Relaxed crystal structures

Fe3CrO6 (R32), relaxed in r2SCAN+U:
{"group": "R32", "cell": {"a": 5.038, "c": 27.404}, "sites": [["Cr", "6c", 0, 0, 0.0493], ["Fe", "6c", 0, 0, 0.1968], ["Fe", "6c", 0, 0, 0.301], ["Fe", "6c", 0, 0, 0.4467], ["O", "9d", 0.6987, 0, 0], ["O", "9e", 0.6953, 0, 0.5], ["O", "18f", 0.3097, 0.005, 0.2507]]}

NiCrO4 (Cmcm), relaxed in r2SCAN+U:
{"group": "Cmcm", "cell": {"a": 5.466, "b": 8.221, "c": 6.171}, "sites": [["Ni", "4a", 0, 0, 0], ["Cr", "4c", 0, 0.3578, 0.25], ["O", "8f", 0, 0.2438, 0.0383], ["O", "8g", 0.254, 0.4746, 0.25]]}

Sr2CrO4 (I4/mmm), relaxed in r2SCAN+U:
{"group": "I4/mmm", "cell": {"a": 3.838, "c": 12.405}, "sites": [["Sr", "4e", 0, 0, 0.3574], ["Cr", "2a", 0, 0, 0], ["O", "4c", 0, 0.5, 0], ["O", "4e", 0, 0, 0.1553]]}

Fe3CrO6 (Pc), relaxed in r2SCAN+U:
{"group": "Pc", "cell": {"a": 7.395, "b": 5.037, "c": 5.412, "beta": 95.61}, "sites": [["Cr", "2a", 0.35, 0.7501, 0.3], ["Fe", "2a", 0.8541, 0.7499, 0.284], ["Fe", "2a", 0.1465, 0.7511, 0.7073], ["Fe", "2a", 0.6437, 0.7514, 0.7059], ["O", "2a", 0.2558, 0.0532, 0.4964], ["O", "2a", 0.4029, 0.5914, 0.6409], ["O", "2a", 0.1018, 0.6008, 0.3375], ["O", "2a", 0.7528, 0.4444, 0.4935], ["O", "2a", 0.5955, 0.9005, 0.344], ["O", "2a", 0.9043, 0.9029, 0.6485]]}

CrRuO4 (I41md), relaxed in r2SCAN+U:
{"group": "I4_1md", "cell": {"a": 6.408, "c": 5.973}, "sites": [["Cr", "4a", 0, 0, 0], ["Ru", "4a", 0, 0, 0.5068], ["O", "8b", 0, 0.302, -0.0042], ["O", "8b", 0, 0.3051, 0.5027]]}
